Relaxed structures from a DFT study of interstitial H in a stack of amorphous HfO2 and amorphous SiO2 between TiN(001) electrodes with 1.7 more O per nm²

They can include metastable forms and reference structures, such as a clean host or a free molecule. Learned potentials proposed many of the starting structures, and made any amorphous part.

A periodic cell (HHf35N65O122Si24Ti65), relaxed in r2SCAN:
312
Lattice="10.79 0 0 0 10.79 0 -0.2897 2.055 31.5144" pbc="T T T"
N 6.386 0.294 0.044
N 3.933 1.944 0.043
N 5.537 4.414 0.021
N 8.862 9.412 0.03
N 2.245 10.222 0.033
N 8.06 2.739 0.101
Ti 3.49 4.008 0.133
N 9.69 5.274 0.06
Ti 1.001 5.691 0.113
Ti 5.119 6.49 0.137
N 7.183 6.88 0.065
Ti 2.651 8.147 0.129
N 4.685 8.552 0.051
Ti 4.313 10.631 0.075
Ti 5.961 2.332 0.165
N 0.979 5.67 2.049
Ti 6.414 0.262 2.141
N 8.473 0.688 2.1
Ti 10.548 1.101 2.073
N 1.811 1.514 2.078
Ti 3.864 1.904 2.129
N 5.979 2.337 2.128
Ti 8.111 2.747 2.119
N 10.129 3.176 2.086
Ti 1.368 3.536 2.113
N 3.479 4.001 2.109
N 7.632 4.823 2.101
Ti 9.661 5.245 2.108
Ti 3.064 6.078 2.109
N 5.145 6.498 2.113
Ti 7.253 6.923 2.122
N 9.283 7.335 2.081
Ti 0.512 7.777 2.112
N 2.636 8.167 2.099
Ti 4.746 8.592 2.146
N 6.81 8.988 2.088
Ti 8.869 9.414 2.107
N 0.15 9.832 2.068
Ti 2.207 10.276 2.106
N 4.313 10.646 2.117
Ti 5.603 4.425 2.16
Ti 1.035 5.725 4.027
N 10.537 1.107 4.236
Ti 5.968 2.323 4.219
N 1.399 3.599 4.238
Ti 3.454 4.001 4.223
N 5.549 4.415 4.237
N 9.713 5.259 4.237
N 3.065 6.086 4.239
Ti 5.119 6.499 4.214
N 7.214 6.905 4.241
N 0.571 7.754 4.214
Ti 2.639 8.155 4.226
N 4.731 8.57 4.239
Ti 6.819 8.999 4.222
N 8.877 9.402 4.218
Ti 0.148 9.819 4.245
Ti 4.312 10.644 4.241
N 6.393 11.052 4.243
Ti 8.457 0.698 4.298
Ti 1.823 1.512 4.272
N 3.882 1.927 4.257
N 8.051 2.759 4.25
Ti 10.122 3.183 4.287
Ti 7.632 4.817 4.261
Ti 9.297 7.313 4.267
N 2.227 10.236 4.253
H 0.543 5.017 5.733
N 5.961 2.326 6.347
N 3.466 3.999 6.331
Ti 5.562 4.414 6.32
N 5.143 6.492 6.322
Ti 0.562 7.799 6.32
N 2.65 8.157 6.34
Ti 4.738 8.562 6.33
Ti 8.882 9.384 6.332
Ti 6.39 11.032 6.347
N 8.455 0.675 6.379
Ti 10.534 1.075 6.379
N 1.814 1.474 6.379
Ti 3.885 1.925 6.417
Ti 8.027 2.753 6.391
N 10.104 3.173 6.403
Ti 1.422 3.448 6.389
N 7.585 4.821 6.373
Ti 9.539 5.257 6.36
N 1 5.7 6.381
Ti 3.121 6.086 6.4
Ti 7.182 6.91 6.382
N 9.28 7.324 6.38
N 6.807 8.984 6.391
N 0.15 9.82 6.375
Ti 2.223 10.239 6.406
N 4.313 10.634 6.371
Ti 8.421 0.642 8.444
Ti 5.932 2.323 8.432
Ti 10.108 3.223 8.443
Ti 3.443 4.025 8.381
N 5.519 4.411 8.377
N 9.688 5.238 8.428
Ti 5.144 6.515 8.4
N 0.572 7.737 8.437
Ti 2.651 8.135 8.419
N 4.766 8.572 8.409
N 8.889 9.385 8.416
Ti 4.374 10.559 8.389
Ti 1.754 1.56 8.458
N 3.857 1.91 8.545
N 1.355 3.613 8.472
Ti 7.585 4.763 8.468
Ti 0.923 5.688 8.488
N 3.064 6.075 8.536
N 7.219 6.893 8.544
Ti 9.345 7.304 8.466
Ti 6.844 9.041 8.549
Ti 0.116 9.755 8.467
N 6.369 11.037 8.479
N 10.531 1.091 8.562
N 8.017 2.738 8.614
N 2.267 10.215 8.713
O 2.895 8.062 10.446
O 5.837 2.467 10.479
O 7.571 4.759 10.507
O 5.19 6.453 10.537
O 9.231 7.108 10.541
O 0.191 9.883 10.486
O 8.513 11.468 10.493
O 1.669 1.896 10.608
O 3.131 4.013 10.577
O 1.01 5.795 10.575
O 7.144 8.899 10.605
Hf 3.859 2.088 10.693
O 10.087 3.034 10.696
Hf 3.264 6.102 10.693
Hf 7.178 6.788 10.73
Hf 7.776 2.755 10.93
Hf 2.157 9.787 11.037
Hf 10.59 0.988 11.096
O 3.965 10.831 11.22
Hf 1.027 3.923 11.402
Hf 10.474 7.063 12.042
Hf 7.906 10.136 12.037
O 1.377 8.17 12.396
O 6.815 1.132 12.482
O 1.312 11.082 12.505
O 10.492 5.037 12.632
O 2.635 5.503 12.632
O 9.43 1.085 12.728
O 3.876 2.144 12.748
O 9.367 8.805 12.748
O 7.974 3.469 12.85
O 7.154 6.66 12.843
O 6.107 9.504 12.939
O 5.094 4.471 13.154
Hf 4.923 11.183 13.201
O 1.403 3.134 13.437
Hf 6.847 4.836 13.813
Hf 2.311 7.165 13.85
O 4.162 7.71 13.852
Hf 3.389 3.907 13.967
Hf 8.047 1.75 14.099
O 10.482 6.974 14.193
Hf 6.126 7.91 14.185
Hf 1.826 1.054 14.304
O 3.345 10.376 14.278
O 8.214 10.402 14.409
Hf 10.632 4.742 14.624
Hf 9.811 8.985 14.762
O 5.946 11.635 14.945
O 1.787 5.485 15.042
O 0.199 10.727 15.008
O 3.508 2.092 15.097
O 9.671 2.943 15.056
O 6.767 3.238 15.179
O 6.063 6.161 15.227
O 1.729 8.383 15.392
O 8.55 5.197 15.483
O 7.997 8.12 15.476
O 4.204 4.263 15.821
O 5.521 9.089 15.787
Hf 3.53 9.216 16.098
O 8.188 1.46 16.239
O 1.263 2.023 16.224
Hf 5.106 2.297 16.27
Hf 7.126 10.325 16.271
O 3.477 7.049 16.521
Hf 10.245 1.124 16.562
O 10.316 7.908 16.7
Hf 8.21 3.513 16.767
O -0.058 5.33 16.753
Hf 1.399 6.819 16.818
Hf 5.003 5.737 16.869
Hf 8.626 6.724 16.907
O 9.176 10.11 16.945
O 3.124 10.877 16.966
O 6.222 3.912 17.523
O 6.084 11.609 17.537
O 9.867 2.786 17.736
O 6.721 6.786 17.703
Hf 2.234 1.588 17.985
O 4.089 2.56 18.114
O 0.499 11.075 18.123
O 1.471 8.466 18.192
O 6.983 9.359 18.164
O 8.662 4.978 18.267
Hf 10.304 9.227 18.406
O 4.135 8.996 18.535
Hf 0.06 4.308 18.599
O 1.605 5.79 18.626
O 4.469 6.232 18.767
O 9.131 7.472 18.986
O 1.485 3.117 19.076
Hf 5.739 7.953 19.068
O 7.528 2.136 19.206
Hf 5.809 3.088 19.322
Hf 7.026 11.006 19.347
Hf 2.52 9.185 19.722
O 8.999 10.341 19.927
O 2.716 11.328 19.876
Hf 2.942 5.739 20.112
Hf 8.406 5.941 20.126
O 5.315 12.02 20.148
O 0.447 9.306 20.387
O 10.152 4.797 20.548
O 7.032 4.334 20.563
O 4.574 4.494 20.632
O 6.303 6.69 20.632
O 6.294 9.395 20.621
O 3.058 7.59 20.707
Si 3.908 11.712 20.899
Si 10.009 10.039 21.189
Si 5.876 5.249 21.286
O 1.723 5.122 21.571
O 4.125 10.264 21.639
O 3.725 2.151 21.93
O 10.574 11.328 21.944
Si 0.288 4.544 21.955
O 8.409 6.244 22.045
Si 5.673 9.828 22.047
O 0.352 2.974 22.296
O 9.289 9.075 22.278
O 6.515 11.141 22.513
O 5.747 5.21 22.878
Si 0.431 1.55 23.015
O 5.634 8.748 23.231
O 10.37 5.201 23.255
O 1.964 11.912 23.352
Si 3.357 1.907 23.521
O 6.556 2.806 23.502
Si 8.926 5.897 23.523
O 0.642 8.475 23.616
Si 9.814 8.656 23.769
Si 6.217 12.052 23.846
O 3.185 9.21 24.034
Si 6.407 4.322 24.083
O 4.614 11.867 24.132
O 7.876 4.955 24.339
O 9.121 7.302 24.292
O 10.478 12.214 24.441
O 3.192 3.213 24.451
Si 4.612 8.576 24.477
Si 1.755 8.895 24.721
O 4.334 7.016 24.799
O 9.536 9.817 24.848
O 7.087 11.49 25.042
O 5.41 4.278 25.361
O 1.237 10.224 25.461
Si -0.228 10.926 25.45
Si 3.859 3.932 25.765
O 1.961 7.672 25.767
O 5.137 9.207 25.872
O 2.974 5.246 26.074
Si 3.295 6.801 26.052
Si 7.159 11.589 26.668
O 10.25 11.362 26.939
O 7.872 2.216 26.957
O 3.77 3.131 27.15
O 7.868 10.213 27.141
O 5.626 11.735 27.184
O 4.007 7.383 27.396
Si 4.919 8.737 27.438
O 8.207 4.817 27.58
O 8.669 7.506 27.604
O 1.705 12.455 27.624
O 10.184 3.028 27.809
Si 8.583 3.276 27.968
Si 0.124 12.384 28.015
Si 7.909 8.89 28.105
O 6.32 8.48 28.156
O 4.165 9.904 28.293
Si 2.834 2.561 28.362
Si 8.532 6.129 28.518
Si 5.004 11.287 28.612
O 3.931 12.404 29.204
O 2.093 3.529 29.393
O 9.799 5.646 29.428
O 8.097 2.921 29.463
O 8.673 9.299 29.462
O -0.083 11.826 29.489
O 7.336 6.503 29.551
O 6.244 11.071 29.577
Ti 8.149 2.775 31.281
Ti 1.615 3.588 31.265
Ti 9.888 5.269 31.253
Ti 8.954 9.36 31.272
Ti -0.136 11.847 31.332
Ti 7.298 6.848 31.36
Ti 6.506 11.067 31.441
N 10.27 3.193 31.505
N 1.137 5.637 31.486
N 2.78 8.137 31.476
N 0.275 9.788 31.502
